Relaxed structures from a DFT study of interstitial O in a stack of monoclinic HfO2(010) between W(110) electrodes with 5.6 more O per nm²

They can include metastable forms and reference structures, such as a clean host or a free molecule. Learned potentials proposed many of the starting structures, and made any amorphous part.

A periodic cell (Hf56O125W75), relaxed in r2SCAN:
256
Lattice="10.59 0 0 -1.6816 10.0883 0 -0.566 0.2273 30.3975" pbc="T T T"
W 2.504 0.891 0.017
W 2.68 3.528 0.048
W 5.684 6.868 0
W 3.069 8.822 0.05
W 10.46 0.072 0.104
W 0.269 5.501 0.083
W 6.403 0.462 2.114
W 6.663 3.152 2.129
W 4.455 7.86 2.136
W 1.957 9.83 2.143
W 9.123 1.141 2.194
W 1.216 1.817 2.24
W 3.935 2.479 2.188
W 9.373 3.826 2.194
W 1.47 4.49 2.241
W 4.21 5.171 2.204
W 6.903 5.841 2.165
W -0.999 6.526 2.2
W 1.708 7.162 2.238
W 7.162 8.532 2.171
W -0.723 9.203 2.235
W 5 1.34 4.23
W 2.405 0.788 4.437
W 7.975 2.161 4.367
W 0.001 2.833 4.45
W 2.715 3.487 4.434
W 5.441 4.157 4.433
W 2.982 6.168 4.428
W 5.687 6.841 4.423
W 8.395 7.532 4.444
W 3.22 8.847 4.402
W 5.943 9.532 4.415
W 10.325 0.124 4.457
W 8.166 4.864 4.456
W 0.264 5.517 4.485
W 0.504 8.192 4.453
O 6.244 2.273 5.396
W 2.047 9.894 6.633
W 6.399 0.445 6.714
W 9.143 1.157 6.724
W 1.226 1.822 6.66
W 3.853 2.49 6.676
W 9.403 3.863 6.736
W 1.471 4.51 6.675
W 4.203 5.154 6.668
W 6.937 5.889 6.694
W 1.778 7.21 6.686
W 4.459 7.874 6.679
W 7.177 8.567 6.69
W -0.73 9.204 6.717
W -0.973 6.529 6.769
W 6.743 3.339 6.944
W 2.425 0.772 8.839
W 5.154 1.58 8.819
W 2.932 6.113 8.843
W 5.6 6.929 8.791
W 0.665 8.264 8.774
W 5.881 9.604 8.825
W 10.363 0.173 8.898
W 7.857 2.143 8.941
W 2.669 3.392 8.908
W 5.311 4.212 8.885
W 0.024 2.866 8.979
W 0.391 5.513 8.963
W 8.248 7.514 9.025
W 8.133 4.847 9.062
W 3.188 8.935 9.08
O -0.45 7.184 10.122
O 4.945 8.332 10.223
O -0.727 4.513 10.355
O 4.73 5.752 10.458
O 8.203 8.975 10.516
O 7.827 0.741 10.617
O 5.157 0.675 10.681
O -0.244 1.529 10.666
O 7.837 3.375 10.654
O 1.828 5.876 10.678
O 7.707 6.238 10.732
O 2.047 8.479 10.788
O 2.438 0.674 10.86
O 3.081 3.349 10.933
Hf 6.514 2.058 11.559
Hf 1.455 2.227 11.651
Hf 5.97 7.147 11.699
Hf 0.711 7.238 11.822
Hf 9.341 0.115 12.034
Hf 8.425 4.813 12.091
Hf 3.182 4.993 12.064
Hf 2.23 10.086 12.158
O 6.652 3.875 12.71
O 6.043 8.918 12.669
O 1.441 3.962 12.764
O 0.642 8.909 12.908
O -0.702 6.242 13.002
O 4.627 6.334 13.033
O 0.129 1.298 13.161
O 5.368 1.29 13.167
O 8.011 1.345 13.173
O 7.236 6.277 13.233
O 2.726 1.357 13.287
O 1.975 6.361 13.255
O 3.317 8.886 13.481
O 8.542 8.936 13.502
O 9.37 3.828 13.564
O 4.045 3.914 13.594
Hf 5.799 4.919 14.247
Hf 4.989 9.968 14.176
Hf 0.504 4.918 14.264
Hf -0.368 10.013 14.284
Hf 9.337 2.132 14.697
Hf 4.052 2.176 14.714
Hf 3.241 7.235 14.698
Hf 8.507 7.231 14.654
O 0.496 3.189 15.348
O 5.805 3.204 15.344
O -0.363 8.246 15.348
O 5 8.247 15.295
O 7.927 0.748 15.688
O -0.877 5.81 15.75
O 1.779 5.808 15.726
O 7.075 5.803 15.723
O 5.29 0.748 15.778
O -0.026 0.754 15.81
O 2.628 0.765 15.751
O 4.431 5.824 15.767
O 2.311 8.262 16.146
O 3.148 3.21 16.195
O 8.444 3.193 16.17
O 7.606 8.245 16.152
Hf 6.708 2.134 16.831
Hf 0.56 7.193 16.832
Hf 5.871 7.188 16.829
Hf 1.408 2.153 16.861
Hf 8.437 4.94 17.258
Hf 3.147 4.953 17.271
Hf 2.315 9.994 17.267
Hf 7.601 9.972 17.279
O 1.408 3.898 17.924
O 6.701 3.884 17.916
O 0.573 8.933 17.922
O 5.857 8.932 17.911
O 0.124 1.273 18.313
O 5.42 1.282 18.297
O -0.725 6.321 18.282
O 4.578 6.326 18.287
O 2.772 1.287 18.379
O 8.065 1.275 18.374
O 1.927 6.342 18.365
O 7.222 6.329 18.373
O 4.052 3.893 18.758
O 9.339 3.883 18.75
O 3.218 8.936 18.753
O 8.5 8.927 18.763
Hf 0.489 4.927 19.419
Hf 5.795 4.926 19.42
Hf -0.336 9.972 19.426
Hf 4.958 9.979 19.425
Hf 3.21 7.2 19.849
Hf 4.05 2.15 19.857
Hf 9.344 2.151 19.867
Hf 8.502 7.192 19.863
O 0.489 3.186 20.501
O 5.788 3.194 20.519
O -0.344 8.235 20.506
O 4.961 8.245 20.508
O 2.628 0.738 20.876
O 7.923 0.747 20.899
O 1.78 5.805 20.855
O 7.074 5.811 20.883
O -0.025 0.755 20.997
O 5.276 0.758 20.974
O -0.864 5.797 20.955
O 4.433 5.811 20.952
O 3.117 3.19 21.305
O 8.42 3.196 21.328
O 2.301 8.246 21.333
O 7.613 8.244 21.366
Hf 1.402 2.119 22.015
Hf 6.701 2.134 22.023
Hf 0.572 7.176 22
Hf 5.871 7.204 22.013
Hf 3.149 4.931 22.404
Hf 8.442 4.936 22.444
Hf 2.326 9.975 22.45
Hf 7.599 9.974 22.483
O 1.415 3.869 23.058
O 6.714 3.87 23.105
O 0.572 8.908 23.125
O 5.862 8.926 23.137
O 0.118 1.235 23.546
O 2.772 1.277 23.479
O 5.423 1.266 23.511
O -0.721 6.336 23.467
O 1.948 6.328 23.477
O 4.594 6.338 23.469
O 8.056 1.268 23.565
O 7.238 6.329 23.551
O 4.079 3.891 23.848
O 9.343 3.856 23.872
O 3.234 8.915 23.928
O 8.478 8.908 23.997
Hf 0.503 4.92 24.53
Hf 5.814 4.952 24.56
Hf -0.353 9.903 24.588
Hf 4.936 9.945 24.647
Hf 3.978 2.184 24.994
Hf 3.256 7.155 25.02
Hf 9.275 2.155 25.07
Hf 8.517 7.169 25.111
O 0.392 3.21 25.63
O 5.627 3.308 25.744
O 4.94 8.235 25.794
O -0.388 8.259 25.831
O 2.539 0.775 25.94
O 1.856 5.759 25.923
O 7.141 5.764 26.044
O 7.821 0.769 26.1
O -0.801 5.77 26.062
O 4.492 5.799 26.122
O 5.178 0.887 26.267
O 2.945 3.217 26.343
O 8.199 3.255 26.364
O 2.262 8.301 26.378
O -0.193 0.853 26.481
O 7.496 8.256 26.571
Hf 0.763 7.002 27.128
Hf 6.566 2.334 27.235
Hf 5.949 6.983 27.204
Hf 1.221 2.334 27.275
Hf 2.032 9.997 27.417
Hf 3.485 4.708 27.679
Hf 8.84 4.771 27.699
Hf 7.361 9.954 27.654
O -0.527 3.161 28.272
O 2.317 1.043 28.431
O 2.431 6.351 28.389
O 4.794 3.036 28.538
O 1.901 3.793 28.481
O -0.239 5.93 28.482
O 7.484 1.043 28.628
O 7.657 6.335 28.639
O 1.005 8.563 28.59
O 7.289 3.704 28.705
O 5.064 5.761 28.678
O 5.761 8.435 28.696
O -1.806 9.005 28.997
O 3.367 10.242 29.005
W 4.606 1.759 30.324
W -0.526 2.977 30.259
W 4.819 4.383 30.337
W 7.872 7.659 30.347
W -0.107 8.455 30.307
W 5.454 9.791 30.272
W 7.452 2.343 30.359
W 7.59 5.034 30.371
W 2.4 6.415 30.373

A periodic cell (Hf56O125W75), relaxed in r2SCAN:
256
Lattice="10.59 0 0 -1.6816 10.0883 0 -0.566 0.2273 30.3975" pbc="T T T"
W 2.503 0.89 0.042
W 2.67 3.517 0.049
W 5.632 6.865 0.003
W 10.47 0.086 0.126
W 0.232 5.493 0.074
W 3.059 8.831 0.072
W 6.385 0.459 2.132
W 6.608 3.118 2.086
W 6.862 5.845 2.114
W 9.094 1.131 2.203
W 3.936 2.481 2.224
W 9.343 3.808 2.181
W 1.447 4.495 2.223
W 4.163 5.175 2.189
W -1.018 6.537 2.167
W 1.683 7.18 2.236
W 4.434 7.87 2.155
W 7.147 8.534 2.169
W -0.728 9.206 2.248
W 1.98 9.867 2.197
W 1.208 1.821 2.255
W 7.967 4.69 4.248
W 5.149 1.475 4.389
W 7.847 2.11 4.416
W -0.03 2.833 4.442
W 2.69 3.497 4.438
W 5.385 4.154 4.405
W 2.962 6.188 4.415
W 5.671 6.849 4.423
W 8.372 7.533 4.429
W 3.22 8.888 4.42
W 5.923 9.525 4.434
W 10.317 0.124 4.464
W 2.423 0.814 4.456
W 0.296 5.525 4.455
W 0.516 8.232 4.464
O 9.109 5.773 5.416
W 3.909 2.492 6.628
W 6.642 3.184 6.641
W 4.19 5.17 6.639
W 6.386 0.465 6.684
W 9.113 1.178 6.703
W 1.209 1.833 6.659
W 9.349 3.829 6.747
W 1.458 4.51 6.703
W 6.851 5.874 6.722
W 1.772 7.223 6.704
W 4.429 7.874 6.672
W 7.167 8.556 6.71
W -0.739 9.229 6.739
W 2.041 9.904 6.652
W -0.923 6.649 7.074
W 2.422 0.798 8.835
W 5.172 1.588 8.822
W 5.326 4.182 8.819
W 5.568 6.91 8.764
W 0.729 8.292 8.841
W 5.903 9.606 8.811
W 10.345 0.191 8.922
W 7.767 2.17 8.896
W 2.685 3.402 8.898
W 2.953 6.101 8.864
W -0.023 2.866 8.952
W 8.02 4.821 8.994
W 0.431 5.508 9.033
W 8.242 7.549 9.076
W 3.227 8.937 9.095
O -0.432 7.192 10.17
O 4.987 8.334 10.24
O -0.741 4.496 10.343
O 4.717 5.72 10.433
O 7.861 0.759 10.589
O 7.805 3.383 10.628
O 8.274 8.992 10.561
O 5.166 0.649 10.668
O -0.249 1.556 10.662
O 1.846 5.893 10.708
O 7.696 6.232 10.727
O 2.04 8.489 10.79
O 2.443 0.688 10.857
O 3.066 3.347 10.929
Hf 6.526 2.051 11.546
Hf 1.451 2.233 11.651
Hf 5.969 7.143 11.693
Hf 0.721 7.247 11.853
Hf 9.343 0.123 12.043
Hf 8.431 4.804 12.068
Hf 3.19 4.986 12.065
Hf 2.23 10.097 12.16
O 6.665 3.867 12.708
O 6.053 8.917 12.672
O 1.444 3.963 12.768
O 0.652 8.922 12.924
O -0.697 6.242 13.01
O 4.633 6.33 13.024
O 0.129 1.302 13.162
O 5.365 1.291 13.158
O 8.006 1.349 13.171
O 7.244 6.274 13.229
O 2.723 1.366 13.288
O 1.984 6.354 13.273
O 3.321 8.884 13.475
O 8.546 8.942 13.514
O 9.375 3.828 13.555
O 4.055 3.911 13.593
Hf 5.811 4.915 14.24
Hf 4.991 9.968 14.172
Hf 0.506 4.918 14.268
Hf -0.37 10.018 14.292
Hf 9.336 2.139 14.696
Hf 4.055 2.178 14.714
Hf 3.246 7.237 14.703
Hf 8.51 7.229 14.651
O 5.81 3.204 15.344
O 5.005 8.249 15.294
O 0.496 3.19 15.351
O -0.36 8.247 15.352
O 7.929 0.75 15.686
O 1.78 5.808 15.736
O 7.079 5.803 15.721
O 5.292 0.748 15.775
O -0.025 0.759 15.813
O 2.631 0.767 15.755
O -0.874 5.811 15.753
O 4.436 5.824 15.765
O 2.315 8.263 16.148
O 3.15 3.213 16.194
O 8.445 3.197 16.169
O 7.61 8.244 16.154
Hf 6.711 2.134 16.831
Hf 0.562 7.195 16.834
Hf 5.875 7.188 16.828
Hf 1.41 2.156 16.864
Hf 8.441 4.942 17.259
Hf 3.151 4.955 17.272
Hf 2.318 9.996 17.269
Hf 7.604 9.971 17.278
O 1.413 3.899 17.929
O 6.705 3.884 17.917
O 0.578 8.934 17.925
O 5.861 8.932 17.912
O 0.128 1.274 18.316
O 5.424 1.282 18.297
O -0.722 6.323 18.285
O 4.582 6.327 18.288
O 2.776 1.288 18.382
O 8.069 1.276 18.373
O 1.931 6.343 18.371
O 7.226 6.33 18.373
O 9.345 3.884 18.749
O 4.057 3.894 18.758
O 3.222 8.937 18.756
O 8.504 8.928 18.764
Hf 0.494 4.929 19.421
Hf 5.798 4.927 19.42
Hf -0.331 9.974 19.428
Hf 4.962 9.979 19.425
Hf 4.054 2.152 19.859
Hf 9.349 2.152 19.867
Hf 3.214 7.202 19.852
Hf 8.505 7.194 19.864
O 0.492 3.189 20.506
O 5.791 3.196 20.52
O -0.342 8.238 20.511
O 4.964 8.248 20.513
O 2.633 0.739 20.881
O 7.927 0.746 20.899
O 1.783 5.807 20.86
O 7.077 5.813 20.883
O -0.021 0.758 20.998
O 5.281 0.76 20.977
O -0.86 5.8 20.956
O 4.437 5.813 20.955
O 3.12 3.193 21.306
O 8.422 3.197 21.325
O 2.306 8.248 21.337
O 7.614 8.247 21.366
Hf 1.407 2.121 22.017
Hf 6.706 2.133 22.023
Hf 0.576 7.18 22.002
Hf 5.875 7.204 22.015
Hf 3.152 4.933 22.407
Hf 8.447 4.938 22.441
Hf 2.332 9.975 22.455
Hf 7.605 9.975 22.483
O 1.422 3.87 23.064
O 6.721 3.868 23.106
O 0.581 8.908 23.134
O 5.871 8.922 23.151
O 0.126 1.237 23.547
O 2.778 1.277 23.485
O 5.431 1.264 23.517
O -0.717 6.34 23.468
O 1.953 6.331 23.484
O 4.597 6.342 23.475
O 7.242 6.329 23.547
O 8.062 1.269 23.561
O 4.086 3.888 23.845
O 9.353 3.857 23.864
O 3.245 8.913 23.933
O 8.488 8.91 23.994
Hf 0.507 4.925 24.531
Hf 5.816 4.95 24.555
Hf -0.347 9.907 24.594
Hf 4.943 9.945 24.654
Hf 3.986 2.183 24.998
Hf 3.258 7.158 25.03
Hf 9.283 2.158 25.061
Hf 8.521 7.175 25.109
O 0.393 3.218 25.635
O 5.631 3.309 25.746
O 4.934 8.248 25.837
O -0.39 8.264 25.837
O 1.859 5.763 25.93
O 2.545 0.779 25.951
O 7.137 5.771 26.034
O 7.835 0.774 26.093
O -0.802 5.773 26.057
O 4.497 5.8 26.119
O 5.183 0.885 26.274
O 2.949 3.224 26.338
O 8.201 3.256 26.349
O 2.256 8.309 26.38
O -0.177 0.852 26.468
O 7.493 8.265 26.568
Hf 0.762 7.008 27.136
Hf 6.571 2.329 27.232
Hf 5.964 6.971 27.2
Hf 1.24 2.329 27.269
Hf 2.035 9.996 27.433
Hf 3.477 4.719 27.677
Hf 8.857 4.75 27.689
Hf 7.385 9.97 27.65
O -0.523 3.136 28.269
O 2.322 1.042 28.443
O 2.424 6.351 28.389
O 4.793 3.018 28.536
O 1.902 3.789 28.48
O -0.233 5.916 28.474
O 7.485 1.016 28.616
O 7.674 6.316 28.605
O 1.006 8.563 28.605
O 7.287 3.696 28.69
O 5.065 5.762 28.67
O 5.926 8.37 28.814
O -1.807 9.026 28.983
O 3.387 10.223 29.015
W 4.575 1.75 30.315
W -0.531 2.959 30.253
W 4.793 4.37 30.327
W 7.592 5.03 30.339
W 7.831 7.666 30.27
W -0.129 8.464 30.319
W 5.419 9.808 30.293
W 7.447 2.332 30.36
W 2.385 6.42 30.382

A periodic cell (Hf56O125W75), relaxed in r2SCAN:
256
Lattice="10.59 0 0 -1.6816 10.0883 0 -0.566 0.2273 30.3975" pbc="T T T"
W 2.519 0.912 0.03
W 10.469 0.098 0.109
W 2.673 3.537 0.051
W 0.263 5.521 0.078
W 3.072 8.847 0.056
W 6.41 0.488 2.128
W 4.459 7.892 2.141
W 9.106 1.151 2.208
W 1.212 1.857 2.225
W 3.98 2.515 2.198
W 6.666 3.171 2.161
W 9.357 3.836 2.205
W 1.46 4.512 2.229
W 4.2 5.194 2.187
W 6.891 5.86 2.161
W -1.011 6.532 2.182
W 1.713 7.177 2.215
W 7.156 8.544 2.164
W -0.719 9.23 2.238
W 2.002 9.883 2.183
W 2.486 0.938 4.336
W 0.461 8.098 4.346
W 10.271 0.154 4.442
W 5.181 1.491 4.396
W 7.87 2.164 4.436
W -0.022 2.83 4.45
W 2.714 3.537 4.424
W 5.434 4.176 4.414
W 8.136 4.853 4.448
W 2.974 6.203 4.418
W 5.68 6.856 4.42
W 3.275 8.881 4.4
W 5.934 9.551 4.426
W 0.244 5.493 4.486
W 8.377 7.535 4.451
O 0.563 9.583 5.635
W 3.921 2.487 6.624
W 4.196 5.161 6.641
W 6.422 0.465 6.695
W 9.103 1.151 6.701
W 1.181 1.859 6.685
W 6.653 3.176 6.657
W 9.347 3.834 6.743
W 1.456 4.486 6.682
W 6.908 5.837 6.671
W 1.795 7.176 6.732
W 4.45 7.852 6.68
W 7.13 8.533 6.698
W 2.158 9.913 6.738
W -1.007 6.493 6.782
W -0.861 9.127 6.897
W 2.419 0.806 8.822
W 5.151 1.581 8.84
W 5.329 4.187 8.812
W 2.926 6.074 8.845
W 5.586 6.901 8.8
W 0.663 8.235 8.797
W 5.884 9.587 8.842
W 10.27 0.147 8.935
W 7.779 2.132 8.904
W 2.677 3.381 8.923
W -0.002 2.846 8.979
W 8.038 4.804 9.005
W 0.378 5.478 8.972
W 8.186 7.487 9.051
W 3.196 8.925 9.097
O -0.467 7.143 10.118
O 4.951 8.305 10.234
O -0.767 4.473 10.322
O 4.724 5.699 10.443
O 7.838 0.745 10.608
O 7.787 3.366 10.628
O 8.177 8.928 10.559
O 5.149 0.64 10.675
O -0.254 1.53 10.682
O 1.817 5.853 10.681
O 7.694 6.199 10.732
O 2.026 8.461 10.793
O 2.415 0.647 10.86
O 3.068 3.324 10.938
Hf 6.506 2.042 11.553
Hf 1.447 2.205 11.658
Hf 5.974 7.129 11.698
Hf 0.699 7.218 11.824
Hf 9.328 0.102 12.052
Hf 8.416 4.781 12.075
Hf 3.18 4.977 12.06
Hf 2.21 10.068 12.157
O 6.654 3.849 12.718
O 6.032 8.903 12.676
O 1.438 3.946 12.766
O 0.63 8.887 12.917
O -0.711 6.221 12.999
O 4.623 6.318 13.025
O 0.121 1.28 13.172
O 5.352 1.275 13.161
O 7.999 1.33 13.178
O 7.234 6.255 13.232
O 2.714 1.339 13.29
O 1.971 6.345 13.251
O 3.305 8.872 13.481
O 8.532 8.921 13.513
O 9.369 3.806 13.553
O 4.043 3.898 13.589
Hf 5.795 4.904 14.244
Hf 4.976 9.956 14.177
Hf 0.497 4.903 14.261
Hf -0.377 9.996 14.291
Hf 9.329 2.121 14.7
Hf 4.044 2.163 14.713
Hf 3.232 7.222 14.697
Hf 8.499 7.212 14.656
O 5.796 3.192 15.346
O 4.99 8.236 15.295
O 0.487 3.178 15.352
O -0.373 8.231 15.354
O 7.918 0.738 15.691
O 1.772 5.798 15.725
O 7.068 5.792 15.723
O -0.033 0.743 15.815
O 5.282 0.736 15.776
O 2.621 0.754 15.754
O -0.884 5.795 15.75
O 4.425 5.811 15.764
O 2.305 8.251 16.146
O 3.14 3.201 16.192
O 8.436 3.186 16.169
O 7.599 8.233 16.154
Hf 6.702 2.126 16.832
Hf 0.555 7.182 16.833
Hf 5.864 7.179 16.828
Hf 1.402 2.145 16.862
Hf 3.142 4.943 17.27
Hf 8.432 4.931 17.259
Hf 2.309 9.984 17.268
Hf 7.595 9.961 17.28
O 1.404 3.89 17.926
O 6.697 3.876 17.918
O 0.569 8.924 17.924
O 5.852 8.923 17.912
O 0.119 1.267 18.316
O 5.415 1.275 18.297
O -0.73 6.314 18.283
O 4.573 6.319 18.287
O 2.768 1.279 18.381
O 8.061 1.268 18.375
O 1.924 6.333 18.366
O 7.218 6.321 18.375
O 4.05 3.886 18.756
O 9.337 3.876 18.75
O 3.215 8.929 18.754
O 8.497 8.92 18.765
Hf 0.487 4.922 19.42
Hf 5.792 4.922 19.421
Hf -0.338 9.967 19.427
Hf 4.955 9.975 19.426
Hf 3.207 7.195 19.849
Hf 4.047 2.145 19.857
Hf 9.342 2.145 19.868
Hf 8.499 7.186 19.864
O 0.486 3.183 20.504
O 5.785 3.191 20.52
O -0.346 8.231 20.508
O 4.959 8.241 20.51
O 2.626 0.736 20.878
O 7.921 0.745 20.901
O 1.778 5.803 20.856
O 7.072 5.809 20.885
O -0.026 0.753 20.999
O 5.275 0.756 20.975
O -0.865 5.794 20.956
O 4.432 5.808 20.953
O 3.116 3.188 21.306
O 8.419 3.194 21.329
O 2.301 8.245 21.334
O 7.612 8.242 21.368
Hf 1.401 2.119 22.016
Hf 6.701 2.134 22.024
Hf 0.572 7.176 22
Hf 5.87 7.204 22.014
Hf 3.149 4.93 22.405
Hf 8.443 4.936 22.446
Hf 2.325 9.974 22.45
Hf 7.6 9.974 22.485
O 1.416 3.869 23.06
O 6.715 3.871 23.108
O 0.574 8.908 23.128
O 5.863 8.928 23.138
O 0.12 1.238 23.549
O 2.773 1.277 23.483
O 5.424 1.269 23.513
O -0.72 6.339 23.467
O 1.95 6.33 23.478
O 4.594 6.341 23.471
O 8.058 1.269 23.568
O 7.239 6.331 23.554
O 4.081 3.893 23.849
O 9.346 3.858 23.872
O 3.236 8.919 23.93
O 8.482 8.912 23.999
Hf 0.505 4.924 24.531
Hf 5.816 4.957 24.562
Hf -0.348 9.908 24.59
Hf 4.94 9.951 24.648
Hf 3.981 2.186 24.995
Hf 3.258 7.161 25.02
Hf 9.279 2.157 25.072
Hf 8.519 7.175 25.113
O 0.397 3.214 25.631
O 5.627 3.316 25.747
O 4.944 8.24 25.792
O -0.384 8.266 25.835
O 2.544 0.778 25.948
O 1.856 5.769 25.924
O 7.145 5.77 26.049
O 7.823 0.776 26.104
O -0.797 5.777 26.06
O 4.495 5.806 26.122
O 5.183 0.895 26.272
O 2.948 3.222 26.343
O 8.204 3.264 26.362
O 2.268 8.313 26.384
O -0.191 0.862 26.489
O 7.501 8.264 26.574
Hf 0.769 7.015 27.13
Hf 6.573 2.345 27.236
Hf 5.951 6.997 27.204
Hf 1.225 2.339 27.278
Hf 2.043 10.008 27.428
Hf 3.494 4.711 27.679
Hf 8.835 4.788 27.694
Hf 7.362 9.963 27.663
O -0.523 3.183 28.272
O 2.325 1.052 28.439
O 2.434 6.351 28.386
O 4.798 3.051 28.541
O 1.913 3.796 28.485
O -0.248 5.955 28.479
O 7.494 1.064 28.633
O 7.649 6.35 28.642
O 1.026 8.573 28.608
O 7.291 3.718 28.698
O 5.062 5.78 28.68
O 5.75 8.457 28.688
O -1.807 9.022 29.006
O 3.394 10.25 29.015
W 4.619 1.781 30.339
W -0.534 2.997 30.252
W 4.841 4.399 30.342
W -0.103 8.486 30.32
W 5.433 9.818 30.268
W 7.447 2.363 30.368
W 7.589 5.048 30.365
W 2.406 6.428 30.368
W 5.111 7.12 30.385
W 7.872 7.678 30.356
